Relaxed point defects in MgZn2Cd2Se5 (I-4m2)

Each is one defect in a periodic cell, named by the atoms that it adds and removes. Nearby atoms may have rearranged, and its site needn't be the most stable one. Unless it was free, the lattice is the bulk crystal's, which may come from another functional.

One Se vacancy (Cd18Mg9Se44Zn18, charge +2), relaxed in r2SCAN+rVV10:
89
Lattice="12.4221 0 0 0 12.4221 0 6.2111 6.2111 14.8367" pbc="T T T"
Se 4.153 2.073 1.479
Se 8.281 2.072 1.479
Se 12.427 2.073 1.467
Se 4.132 6.217 1.477
Se 8.297 6.212 1.473
Se 12.428 6.219 1.491
Se 4.135 10.353 1.475
Se 8.292 10.354 1.472
Se 12.428 10.351 1.486
Zn 6.217 5.685 2.499
Zn 6.216 10.885 2.502
Zn 2.073 2.069 2.798
Zn 6.221 2.067 2.824
Zn 10.367 2.067 2.802
Zn 2.058 6.158 2.848
Zn 10.38 6.155 2.845
Zn 2.058 10.419 2.839
Zn 10.378 10.419 2.833
Se 2.123 8.291 4.118
Se 10.297 8.29 4.113
Se 2.043 4.12 4.163
Se 6.211 4.084 4.238
Se 10.379 4.12 4.165
Se 2.043 12.448 4.167
Se 10.378 12.444 4.169
Se 6.212 12.482 4.243
Cd 12.419 8.288 5.71
Cd 4.07 4.107 5.789
Cd 8.348 4.102 5.792
Cd 12.422 4.145 5.831
Cd 12.422 12.429 5.832
Cd 4.071 12.472 5.792
Cd 8.349 12.469 5.794
Cd 3.644 8.289 6.181
Cd 8.77 8.283 6.175
Se 12.42 6.254 7.389
Se 12.419 10.319 7.39
Se 4.135 14.501 7.431
Se 8.282 14.496 7.434
Se 12.42 14.498 7.428
Se 4.163 6.139 7.452
Se 8.254 6.137 7.454
Se 4.161 10.437 7.454
Se 8.252 10.429 7.451
Cd 6.206 14.495 9.038
Cd 10.357 14.492 9.048
Cd 14.482 14.493 9.047
Cd 6.207 6.217 9.12
Cd 10.374 6.186 9.06
Cd 14.465 6.187 9.06
Cd 6.207 10.349 9.119
Cd 10.371 10.377 9.059
Cd 14.463 10.377 9.061
Se 10.348 8.281 10.645
Se 14.481 8.281 10.646
Se 6.212 8.281 10.689
Se 6.209 12.444 10.673
Se 10.348 12.429 10.67
Se 14.488 12.431 10.671
Se 6.21 16.542 10.672
Se 10.35 16.553 10.669
Se 14.487 16.553 10.669
Zn 8.297 8.268 12.002
Zn 12.414 8.267 11.992
Zn 16.543 8.268 11.989
Zn 8.28 12.417 12.001
Zn 12.418 12.4 11.99
Zn 16.559 12.417 11.998
Zn 8.282 16.542 11.999
Zn 16.559 16.543 11.994
Zn 12.418 16.563 11.991
Se 8.266 6.198 13.328
Se 12.422 6.204 13.348
Se 16.578 6.201 13.323
Se 8.266 10.347 13.33
Se 12.422 10.344 13.344
Se 16.578 10.344 13.323
Se 12.421 14.486 13.321
Se 8.286 14.485 13.358
Se 16.559 14.486 13.355
Mg 6.209 6.214 14.822
Mg 10.325 6.234 14.788
Mg 14.519 6.236 14.784
Mg 10.326 10.336 14.788
Mg 14.518 10.331 14.784
Mg 6.209 10.357 14.824
Mg 6.21 14.495 14.825
Mg 10.376 14.496 14.792
Mg 14.466 14.494 14.789

One Se vacancy (Cd18Mg9Se44Zn18, charge -2), relaxed in r2SCAN+rVV10:
89
Lattice="12.4221 0 0 0 12.4221 0 6.2111 6.2111 14.8367" pbc="T T T"
Mg 12.419 0.018 0.002
Mg 4.139 4.143 0
Mg 12.421 4.12 0.004
Mg 4.138 12.421 0
Se 4.161 2.071 1.488
Se 8.277 2.073 1.485
Se 12.425 2.069 1.513
Se 4.16 6.213 1.503
Se 8.281 6.216 1.498
Se 12.427 6.207 1.485
Se 4.158 10.348 1.5
Se 8.279 10.352 1.497
Se 12.425 10.352 1.479
Zn 2.106 2.074 2.879
Zn 6.225 2.078 2.866
Zn 10.333 2.081 2.887
Zn 2.077 6.21 2.868
Zn 6.229 6.174 2.882
Zn 10.366 6.218 2.874
Zn 2.074 10.366 2.862
Zn 6.226 10.378 2.88
Zn 10.364 10.367 2.869
Se 2.046 4.158 4.184
Se 10.377 4.166 4.191
Se 2.041 8.289 4.2
Se 6.213 8.278 4.19
Se 10.382 8.293 4.208
Se 2.047 12.415 4.184
Se 10.383 12.417 4.189
Se 6.215 12.45 4.248
Se 6.211 4.117 4.26
Cd 4.075 4.055 5.849
Cd 8.341 4.057 5.849
Cd 4.127 8.281 5.812
Cd 8.292 8.283 5.818
Cd 4.08 12.507 5.844
Cd 8.345 12.511 5.844
Cd 12.424 3.433 5.879
Cd 12.423 8.285 5.926
Cd 12.43 13.141 5.891
Se 12.42 5.957 7.255
Se 12.423 10.611 7.254
Se 4.124 6.197 7.417
Se 8.291 6.198 7.418
Se 4.125 10.364 7.416
Se 8.295 10.368 7.417
Se 3.884 14.491 7.577
Se 8.536 14.494 7.576
Cd 6.209 14.491 8.909
Cd 11.063 14.501 8.938
Cd 13.778 14.496 8.939
Cd 6.207 6.195 9.02
Cd 10.434 6.15 8.985
Cd 14.402 6.152 8.987
Cd 6.21 10.36 9.019
Cd 10.438 10.418 8.984
Cd 14.404 10.412 8.987
Se 6.215 8.276 10.643
Se 10.375 8.282 10.573
Se 14.464 8.28 10.584
Se 6.206 12.446 10.628
Se 14.497 12.448 10.642
Se 10.334 12.453 10.638
Se 6.205 16.528 10.63
Se 10.332 16.537 10.642
Se 14.494 16.536 10.642
Zn 12.412 12.389 11.945
Zn 12.411 16.584 11.949
Zn 8.32 8.259 11.952
Zn 12.414 8.275 11.967
Zn 16.536 8.259 11.951
Zn 8.288 12.4 11.957
Zn 16.548 12.4 11.957
Zn 8.286 16.537 11.964
Zn 16.546 16.535 11.958
Se 8.28 6.204 13.333
Se 12.42 6.221 13.345
Se 16.563 6.203 13.33
Se 8.281 10.327 13.332
Se 12.42 10.338 13.344
Se 16.564 10.326 13.332
Se 8.281 14.474 13.347
Se 12.417 14.491 13.318
Se 16.557 14.474 13.345
Mg 14.492 6.213 14.833
Mg 14.491 10.356 14.833
Mg 10.366 14.491 14.828
Mg 14.47 14.495 14.825
Mg 18.629 14.489 14.832

One Se vacancy (Cd18Mg9Se44Zn18, charge -1, atomic moments summing to 0.6 μB), relaxed in r2SCAN+rVV10:
89
Lattice="12.4221 0 0 0 12.4221 0 6.2111 6.2111 14.8367" pbc="T T T"
Mg 4.14 8.279 0.032
Mg 8.274 8.283 0.03
Mg 4.133 12.415 0
Se 4.152 2.072 1.485
Se 8.289 2.074 1.486
Se 12.43 2.071 1.461
Se 4.132 6.196 1.536
Se 8.303 6.199 1.529
Se 12.426 6.198 1.488
Se 4.133 10.363 1.533
Se 8.302 10.367 1.528
Se 12.425 10.361 1.484
Zn 2.09 2.074 2.849
Zn 6.225 2.078 2.85
Zn 10.36 2.079 2.854
Zn 2.047 6.181 2.903
Zn 6.227 6.181 2.88
Zn 10.391 6.185 2.902
Zn 2.046 10.375 2.897
Zn 6.225 10.376 2.878
Zn 10.391 10.381 2.898
Se 2.006 4.108 4.234
Se 6.213 4.116 4.242
Se 10.42 4.114 4.237
Se 2.043 8.28 4.208
Se 6.212 8.28 4.188
Se 10.38 8.285 4.208
Se 2.007 12.455 4.224
Se 6.213 12.453 4.233
Se 10.419 12.459 4.229
Cd 4.093 4.074 5.834
Cd 8.328 4.076 5.833
Cd 4.133 8.282 5.815
Cd 8.287 8.284 5.815
Cd 4.093 12.491 5.829
Cd 8.328 12.493 5.83
Cd 12.422 8.284 5.898
Cd 12.424 3.518 5.997
Cd 12.426 13.053 5.995
Se 12.419 5.986 7.286
Se 12.421 10.581 7.284
Se 4.121 6.196 7.417
Se 8.292 6.198 7.415
Se 4.122 10.368 7.416
Se 8.294 10.369 7.415
Se 3.912 14.492 7.547
Se 8.506 14.495 7.546
Cd 10.974 14.496 8.834
Cd 13.86 14.494 8.835
Cd 6.208 14.492 8.936
Cd 6.206 6.201 9.017
Cd 10.414 6.163 8.997
Cd 14.419 6.164 9.002
Cd 6.208 10.356 9.017
Cd 10.417 10.4 8.997
Cd 14.42 10.398 9.002
Se 6.213 8.276 10.643
Se 10.377 8.28 10.587
Se 14.461 8.279 10.597
Se 6.208 12.446 10.623
Se 10.382 12.487 10.597
Se 14.454 12.487 10.602
Se 6.207 16.532 10.626
Se 10.377 16.496 10.597
Se 14.457 16.495 10.602
Zn 8.31 12.441 11.927
Zn 16.533 12.441 11.931
Zn 8.309 16.522 11.933
Zn 16.533 16.52 11.936
Zn 8.314 8.262 11.95
Zn 12.413 8.271 11.979
Zn 16.538 8.263 11.951
Zn 12.415 12.403 11.979
Zn 12.413 16.56 11.976
Se 8.294 6.188 13.304
Se 12.419 6.207 13.345
Se 16.546 6.188 13.303
Se 12.421 10.342 13.346
Se 8.297 10.357 13.295
Se 16.55 10.356 13.296
Se 8.292 14.484 13.343
Se 16.55 14.484 13.346
Se 12.418 14.487 13.366
Mg 6.208 6.213 14.8
Mg 14.494 6.209 14.834
Mg 6.211 10.35 14.796
Mg 10.343 10.361 14.835
Mg 14.499 10.36 14.832
Mg 6.209 14.49 14.834

One Mg vacancy (Cd18Mg8Se45Zn18, charge -2), relaxed in r2SCAN+rVV10:
89
Lattice="12.4221 0 0 0 12.4221 0 6.2111 6.2111 14.8367" pbc="T T T"
Mg 4.12 4.132 0.001
Mg 8.292 4.129 -0.001
Mg 12.417 4.061 0.048
Mg 4.121 8.3 -0.001
Mg 12.418 8.37 0.052
Se 12.426 1.937 1.373
Se 12.427 10.496 1.374
Se 4.138 2.066 1.487
Se 8.299 2.067 1.492
Se 4.137 6.216 1.49
Se 8.288 6.215 1.484
Se 12.421 6.214 1.466
Se 4.135 10.362 1.489
Se 8.296 10.361 1.491
Zn 1.968 2.074 2.74
Zn 1.966 10.364 2.748
Zn 6.221 2.063 2.806
Zn 10.477 2.076 2.756
Zn 2.05 6.216 2.844
Zn 6.219 6.212 2.831
Zn 10.376 6.216 2.843
Zn 6.219 10.355 2.805
Zn 10.474 10.36 2.752
Se 2.07 4.134 4.161
Se 6.21 4.14 4.173
Se 10.349 4.138 4.166
Se 2.068 8.3 4.161
Se 6.208 8.285 4.175
Se 10.349 8.298 4.163
Se 2.074 12.432 4.151
Se 6.209 12.422 4.174
Se 10.344 12.43 4.154
Cd 12.419 12.429 5.75
Cd 4.127 4.149 5.792
Cd 8.288 4.149 5.795
Cd 12.421 4.149 5.781
Cd 4.125 8.286 5.793
Cd 8.288 8.288 5.794
Cd 12.419 8.287 5.781
Cd 4.116 12.429 5.775
Cd 8.297 12.43 5.776
Se 4.141 6.216 7.425
Se 8.269 6.218 7.426
Se 12.417 6.217 7.417
Se 4.137 10.361 7.417
Se 8.269 10.363 7.418
Se 12.415 10.364 7.409
Se 4.139 14.494 7.417
Se 8.271 14.495 7.419
Se 12.416 14.492 7.41
Cd 10.345 10.345 9.041
Cd 14.483 10.344 9.041
Cd 10.347 14.506 9.042
Cd 14.484 14.503 9.041
Cd 6.204 6.212 9.084
Cd 10.347 6.212 9.053
Cd 14.484 6.212 9.054
Cd 6.202 10.334 9.059
Cd 6.204 14.515 9.06
Se 6.208 8.286 10.68
Se 10.338 8.283 10.669
Se 14.497 8.283 10.67
Se 6.212 12.423 10.661
Se 10.349 12.423 10.66
Se 14.493 12.423 10.662
Se 6.204 16.558 10.683
Se 10.336 16.563 10.672
Se 14.496 16.561 10.671
Zn 12.418 8.255 11.993
Zn 8.278 12.413 12.029
Zn 12.421 12.412 12.005
Zn 16.571 12.412 12.029
Zn 12.417 16.58 11.994
Zn 8.279 8.158 12.08
Zn 16.562 8.157 12.077
Zn 8.274 16.661 12.084
Zn 16.557 16.662 12.088
Se 8.272 10.337 13.343
Se 16.565 10.336 13.342
Se 8.271 14.496 13.346
Se 12.417 14.494 13.346
Se 16.566 14.496 13.346
Se 12.419 6.21 13.369
Se 12.418 10.344 13.35
Se 8.139 6.204 13.456
Se 16.695 6.205 13.456
Mg 10.262 6.213 14.782
Mg 14.573 6.215 14.785
Mg 14.501 14.512 14.834

One Mg vacancy (Cd18Mg8Se45Zn18, charge -1, atomic moments summing to 0.7 μB), relaxed in r2SCAN+rVV10:
89
Lattice="12.4221 0 0 0 12.4221 0 6.2111 6.2111 14.8367" pbc="T T T"
Mg 4.122 4.135 0
Mg 8.285 4.133 0.002
Mg 12.42 4.068 0.042
Mg 12.418 8.339 0.018
Se 12.415 1.933 1.382
Se 12.423 10.458 1.389
Se 4.136 2.065 1.486
Se 8.296 2.073 1.502
Se 4.14 6.216 1.487
Se 8.288 6.215 1.486
Se 12.423 6.212 1.47
Se 4.138 10.363 1.485
Se 8.29 10.357 1.494
Zn 1.986 2.061 2.747
Zn 6.218 2.066 2.815
Zn 10.456 2.071 2.77
Zn 2.061 6.215 2.835
Zn 6.219 6.211 2.829
Zn 10.372 6.216 2.839
Zn 2.001 10.392 2.761
Zn 6.217 10.353 2.817
Zn 10.439 10.387 2.769
Se 2.06 4.129 4.149
Se 2.055 8.311 4.142
Se 6.208 4.141 4.172
Se 10.357 4.139 4.164
Se 6.207 8.282 4.173
Se 10.364 8.307 4.15
Se 2.066 12.436 4.167
Se 6.206 12.422 4.173
Se 10.352 12.435 4.173
Cd 4.123 4.142 5.783
Cd 8.288 4.145 5.788
Cd 12.423 4.147 5.787
Cd 4.12 8.293 5.781
Cd 8.292 8.295 5.78
Cd 12.423 8.293 5.788
Cd 4.125 12.43 5.785
Cd 8.289 12.431 5.783
Cd 12.42 12.431 5.784
Se 4.134 6.218 7.407
Se 8.277 6.22 7.409
Se 12.419 6.22 7.417
Se 4.131 10.356 7.417
Se 8.272 10.358 7.416
Se 12.415 10.357 7.427
Se 4.133 14.497 7.418
Se 8.272 14.497 7.418
Se 12.418 14.501 7.426
Cd 10.344 6.216 9.046
Cd 14.49 6.218 9.047
Cd 6.202 10.341 9.049
Cd 10.341 14.507 9.047
Cd 6.205 6.214 9.051
Cd 10.337 10.34 9.051
Cd 14.488 10.34 9.053
Cd 6.204 14.506 9.052
Cd 14.491 14.508 9.055
Se 6.214 8.279 10.666
Se 10.333 8.273 10.684
Se 14.511 8.271 10.69
Se 6.209 12.42 10.66
Se 10.348 12.423 10.66
Se 14.491 12.421 10.666
Se 6.214 16.566 10.662
Se 10.342 16.572 10.673
Se 14.507 16.578 10.684
Zn 12.421 8.26 12
Zn 8.279 12.409 12.019
Zn 12.419 12.411 12.005
Zn 16.569 12.411 12.019
Zn 12.421 16.573 12.001
Zn 8.266 8.169 12.08
Zn 16.594 8.198 12.069
Zn 8.275 16.639 12.066
Zn 16.589 16.637 12.066
Se 8.27 10.333 13.342
Se 16.566 10.341 13.35
Se 8.275 14.493 13.337
Se 12.417 14.492 13.346
Se 16.56 14.496 13.339
Se 12.418 6.21 13.366
Se 16.661 6.206 13.443
Se 12.417 10.345 13.351
Se 8.135 6.187 13.452
Mg 10.27 6.215 14.789
Mg 14.544 6.219 14.818
Mg 10.336 14.506 14.834
Mg 14.495 14.506 14.834

One Cd vacancy (Cd17Mg9Se45Zn18, charge -1, atomic moments summing to 0.7 μB), relaxed in r2SCAN+rVV10:
89
Lattice="12.4221 0 0 0 12.4221 0 6.2111 6.2111 14.8367" pbc="T T T"
Mg 8.285 0.002 0.003
Mg 4.131 4.134 0.028
Mg 8.284 4.134 0.026
Mg 12.418 4.141 0.002
Mg 4.132 8.292 0.026
Mg 8.285 8.291 0.023
Mg 12.419 8.285 -0.001
Mg 4.136 12.424 0.007
Se 4.127 2.056 1.521
Se 8.309 2.055 1.519
Se 12.433 2.069 1.472
Se 4.131 6.214 1.511
Se 8.303 6.213 1.508
Se 12.426 6.214 1.485
Se 4.13 10.368 1.522
Se 8.303 10.369 1.516
Se 12.431 10.355 1.467
Zn 6.223 2.055 2.845
Zn 6.223 6.219 2.845
Zn 2.053 1.984 2.912
Zn 10.398 1.997 2.901
Zn 2.054 6.221 2.882
Zn 10.385 6.223 2.882
Zn 2.049 10.442 2.905
Zn 6.223 10.373 2.852
Zn 10.393 10.437 2.891
Se 2.049 4.132 4.183
Se 6.213 4.142 4.179
Se 10.38 4.133 4.185
Se 2.048 8.304 4.187
Se 6.213 8.29 4.185
Se 10.377 8.307 4.185
Se 6.216 12.428 4.224
Se 1.847 12.423 4.286
Se 10.568 12.423 4.273
Cd 4.012 12.427 5.749
Cd 4.121 4.123 5.797
Cd 8.302 4.125 5.797
Cd 4.12 8.304 5.798
Cd 8.302 8.309 5.8
Cd 8.413 12.428 5.754
Cd 12.427 4.009 5.88
Cd 12.42 8.433 5.876
Se 12.412 14.213 7.24
Se 12.425 10.638 7.254
Se 4.132 6.213 7.408
Se 8.288 6.215 7.408
Se 12.422 6.22 7.367
Se 4.117 10.37 7.421
Se 8.304 10.372 7.424
Se 4.113 14.48 7.423
Se 8.303 14.483 7.423
Cd 10.485 14.485 8.949
Cd 14.346 14.488 8.941
Cd 6.209 6.21 9.017
Cd 10.375 6.213 9.02
Cd 14.466 6.215 9.021
Cd 6.21 10.366 9.006
Cd 10.485 10.363 8.95
Cd 14.365 10.369 8.955
Cd 6.207 14.478 9.002
Se 6.206 8.287 10.644
Se 10.356 8.304 10.632
Se 14.474 8.306 10.632
Se 10.353 12.423 10.64
Se 14.477 12.428 10.643
Se 10.358 16.541 10.632
Se 14.474 16.54 10.628
Se 6.206 16.552 10.644
Se 6.21 12.422 10.661
Zn 8.285 8.283 11.98
Zn 12.416 8.275 11.992
Zn 16.549 8.285 11.976
Zn 8.3 12.407 11.983
Zn 12.414 12.407 11.99
Zn 16.543 12.408 11.977
Zn 8.286 16.537 11.978
Zn 12.418 16.544 11.993
Zn 16.546 16.537 11.974
Se 8.291 6.203 13.321
Se 12.421 6.204 13.344
Se 16.553 6.204 13.318
Se 8.285 10.346 13.349
Se 16.553 10.347 13.346
Se 8.286 14.482 13.347
Se 16.554 14.481 13.344
Se 12.418 10.34 13.368
Se 12.419 14.486 13.367
Mg 6.209 6.214 14.82

One Zn vacancy (Cd18Mg9Se45Zn17, charge -2), relaxed in r2SCAN+rVV10:
89
Lattice="12.4221 0 0 0 12.4221 0 6.2111 6.2111 14.8367" pbc="T T T"
Se 4.138 2.076 1.486
Se 8.298 2.076 1.487
Se 12.43 2.071 1.487
Se 4.137 6.209 1.462
Se 8.293 6.208 1.467
Se 12.427 6.211 1.478
Se 4.136 10.347 1.486
Se 8.298 10.345 1.487
Se 12.431 10.355 1.491
Zn 2.086 2.069 2.836
Zn 6.221 2.065 2.818
Zn 10.361 2.069 2.835
Zn 2.087 6.205 2.815
Zn 6.217 6.207 2.794
Zn 10.355 6.209 2.818
Zn 6.22 10.348 2.819
Zn 2.085 10.359 2.843
Zn 10.36 10.359 2.839
Se 2.061 4.143 4.178
Se 6.21 4.143 4.161
Se 10.362 4.143 4.178
Se 2.061 8.277 4.173
Se 6.211 8.275 4.162
Se 10.364 8.281 4.174
Se 2.056 12.428 4.194
Se 6.211 12.419 4.172
Se 10.367 12.427 4.194
Cd 4.141 4.143 5.795
Cd 8.277 4.143 5.793
Cd 12.422 4.122 5.832
Cd 4.14 8.29 5.794
Cd 8.28 8.289 5.794
Cd 12.423 8.31 5.83
Cd 4.142 12.428 5.815
Cd 8.277 12.427 5.815
Cd 12.421 12.428 5.871
Se 4.135 6.216 7.412
Se 8.278 6.214 7.413
Se 12.418 6.215 7.418
Se 4.121 10.347 7.419
Se 8.298 10.346 7.419
Se 4.115 14.506 7.419
Se 8.29 14.506 7.417
Se 12.42 10.347 7.467
Se 12.416 14.504 7.469
Cd 6.206 6.21 9.043
Cd 6.209 10.361 9.027
Cd 6.202 14.48 9.026
Cd 10.348 6.207 9.061
Cd 14.486 6.213 9.059
Cd 10.335 10.46 9.131
Cd 14.505 10.464 9.13
Cd 10.325 14.378 9.127
Cd 14.5 14.379 9.132
Se 14.482 16.558 10.649
Se 6.214 8.282 10.657
Se 10.359 8.279 10.654
Se 14.481 8.283 10.653
Se 6.209 12.421 10.653
Se 6.215 16.555 10.653
Se 10.365 16.554 10.652
Se 10.448 12.421 10.779
Se 14.391 12.42 10.784
Zn 8.341 12.419 11.901
Zn 16.502 12.42 11.902
Zn 8.305 8.287 11.995
Zn 16.541 8.289 11.985
Zn 8.309 16.534 11.986
Zn 16.544 16.539 11.98
Zn 12.422 8.326 12.089
Zn 12.43 16.493 12.087
Se 8.279 6.202 13.342
Se 12.423 6.202 13.349
Se 16.562 6.205 13.339
Se 8.276 10.357 13.34
Se 12.421 10.38 13.292
Se 16.566 10.354 13.338
Se 12.423 14.443 13.292
Se 8.277 14.483 13.346
Se 16.567 14.489 13.342
Mg 6.208 6.212 14.824
Mg 10.358 6.213 14.828
Mg 14.484 6.212 14.831
Mg 10.418 10.343 14.76
Mg 14.423 10.343 14.761
Mg 6.209 10.352 14.81
Mg 6.209 14.497 14.814
Mg 10.419 14.502 14.763
Mg 14.424 14.499 14.765

One Zn vacancy (Cd18Mg9Se45Zn17, charge -1, atomic moments summing to 0.7 μB), relaxed in r2SCAN+rVV10:
89
Lattice="12.4221 0 0 0 12.4221 0 6.2111 6.2111 14.8367" pbc="T T T"
Se 4.148 2.088 1.477
Se 8.288 2.091 1.474
Se 12.431 2.068 1.49
Se 4.141 6.215 1.472
Se 8.29 6.214 1.47
Se 12.427 6.212 1.484
Se 4.143 10.346 1.485
Se 8.291 10.339 1.477
Se 12.431 10.357 1.491
Zn 2.088 2.072 2.833
Zn 6.222 2.07 2.824
Zn 10.358 2.073 2.83
Zn 2.084 6.207 2.823
Zn 6.22 6.206 2.809
Zn 10.358 6.211 2.826
Zn 6.222 10.347 2.824
Zn 2.086 10.355 2.838
Zn 10.359 10.354 2.831
Se 2.069 4.14 4.179
Se 6.213 4.139 4.174
Se 10.359 4.14 4.178
Se 2.066 8.28 4.175
Se 6.215 8.278 4.172
Se 10.36 8.284 4.177
Se 2.066 12.426 4.186
Se 6.214 12.422 4.175
Se 10.359 12.426 4.18
Cd 4.14 4.143 5.801
Cd 8.285 4.14 5.802
Cd 12.425 4.127 5.821
Cd 4.14 8.292 5.797
Cd 8.286 8.295 5.803
Cd 12.425 8.306 5.823
Cd 4.143 12.431 5.812
Cd 8.281 12.429 5.81
Cd 12.421 12.426 5.843
Se 4.138 6.216 7.413
Se 8.276 6.215 7.413
Se 12.419 6.212 7.415
Se 4.121 10.353 7.425
Se 8.302 10.358 7.433
Se 4.115 14.501 7.433
Se 8.302 14.497 7.435
Se 12.423 10.354 7.459
Se 12.425 14.497 7.46
Cd 6.206 6.211 9.04
Cd 10.347 6.206 9.044
Cd 14.489 6.205 9.045
Cd 6.207 10.351 9.028
Cd 6.206 14.493 9.028
Cd 10.354 10.426 9.124
Cd 14.5 10.431 9.121
Cd 10.356 14.429 9.116
Cd 14.493 14.409 9.129
Se 14.49 8.269 10.649
Se 6.21 12.42 10.646
Se 6.211 8.281 10.656
Se 10.346 8.27 10.654
Se 6.212 16.56 10.654
Se 10.352 16.567 10.662
Se 14.485 16.561 10.657
Se 10.398 12.427 10.769
Se 14.422 12.41 10.778
Zn 16.527 12.412 11.936
Zn 8.29 8.274 12
Zn 12.421 8.295 12.041
Zn 16.549 8.277 11.989
Zn 8.307 12.403 11.95
Zn 8.29 16.538 11.996
Zn 16.551 16.543 11.987
Zn 12.421 16.513 12.063
Se 8.28 6.201 13.349
Se 12.422 6.206 13.349
Se 16.562 6.203 13.342
Se 8.268 10.343 13.348
Se 16.572 10.347 13.337
Se 12.419 10.363 13.258
Se 8.269 14.48 13.347
Se 12.408 14.451 13.271
Se 16.568 14.486 13.341
Mg 6.208 6.213 14.827
Mg 10.355 6.215 14.834
Mg 14.488 6.215 14.834
Mg 10.4 10.365 14.764
Mg 14.442 10.366 14.758
Mg 18.627 10.351 14.828
Mg 6.206 14.498 14.826
Mg 10.4 14.499 14.771
Mg 14.432 14.49 14.759

One interstitial Se atom (Cd18Mg9Se46Zn18, charge -2), loosely relaxed in r2SCAN+rVV10:
91
Lattice="12.4221 0 0 0 12.4221 0 6.2111 6.2111 14.8367" pbc="T T T"
Mg 4.139 4.143 0.003
Mg 4.138 8.299 0.027
Mg 4.139 12.407 0.027
Se 8.283 2.022 1.42
Se 12.417 2.023 1.426
Se 8.286 6.257 1.427
Se 12.418 6.257 1.435
Se 4.14 2.075 1.497
Se 4.139 6.209 1.498
Se 4.141 10.352 1.549
Se 12.788 10.35 1.797
Se 7.917 10.352 1.801
Zn 10.361 10.345 2.617
Zn 2.04 2.056 2.815
Zn 6.248 2.057 2.812
Zn 10.35 2.093 2.773
Zn 2.042 6.238 2.822
Zn 6.248 6.231 2.81
Zn 10.352 6.196 2.785
Zn 6 10.349 3.112
Zn 2.284 10.35 3.111
Se 10.35 8.274 4.081
Se 10.352 12.433 4.067
Se 2.053 4.146 4.156
Se 6.23 4.145 4.154
Se 10.351 4.142 4.153
Se 2.15 8.198 4.311
Se 6.132 8.192 4.304
Se 2.149 12.514 4.302
Se 6.134 12.515 4.299
Cd 8.326 8.239 5.73
Cd 12.371 8.235 5.727
Cd 8.332 12.475 5.722
Cd 12.371 12.475 5.722
Cd 4.141 4.142 5.755
Cd 8.291 4.145 5.795
Cd 12.41 4.146 5.795
Cd 4.143 8.152 5.992
Cd 4.142 12.553 5.984
Se 8.41 10.358 7.285
Se 12.282 10.356 7.281
Se 8.28 6.208 7.424
Se 12.419 6.208 7.425
Se 4.138 10.354 7.415
Se 8.28 14.499 7.422
Se 12.419 14.5 7.422
Se 4.14 6.083 7.548
Se 4.143 14.618 7.544
Cd 6.342 10.359 8.838
Cd 14.35 10.354 8.83
Cd 10.348 6.196 9.047
Cd 10.348 14.505 9.046
Cd 6.248 6.16 9.12
Cd 14.452 6.161 9.12
Cd 10.346 10.351 9.084
Cd 6.249 14.542 9.118
Cd 14.454 14.541 9.113
Se 6.308 8.368 10.521
Se 14.397 8.37 10.524
Se 6.292 12.34 10.529
Se 14.394 12.336 10.524
Se 10.347 8.262 10.683
Se 10.344 12.438 10.684
Se 10.349 16.56 10.69
Se 6.21 16.56 10.77
Se 14.487 16.558 10.768
Zn 16.567 8.513 11.7
Zn 16.55 12.177 11.715
Zn 8.259 8.246 12.024
Zn 12.438 8.246 12.02
Zn 8.252 12.44 12.019
Zn 12.436 12.442 12.021
Zn 8.294 16.557 12.06
Zn 12.404 16.557 12.062
Zn 16.56 16.54 12.232
Se 16.558 6.605 13.012
Se 16.558 14.085 13.033
Se 8.284 10.349 13.344
Se 12.417 10.348 13.342
Se 16.564 10.344 13.292
Se 8.233 6.207 13.41
Se 12.472 6.207 13.412
Se 8.235 14.49 13.405
Se 12.469 14.492 13.409
Mg 14.509 10.353 14.808
Mg 18.615 10.355 14.813
Mg 14.686 14.675 14.831
Mg 18.442 14.668 14.828
Se 16.575 16.551 14.8
Mg 14.694 18.447 14.822
Mg 18.433 18.452 14.82
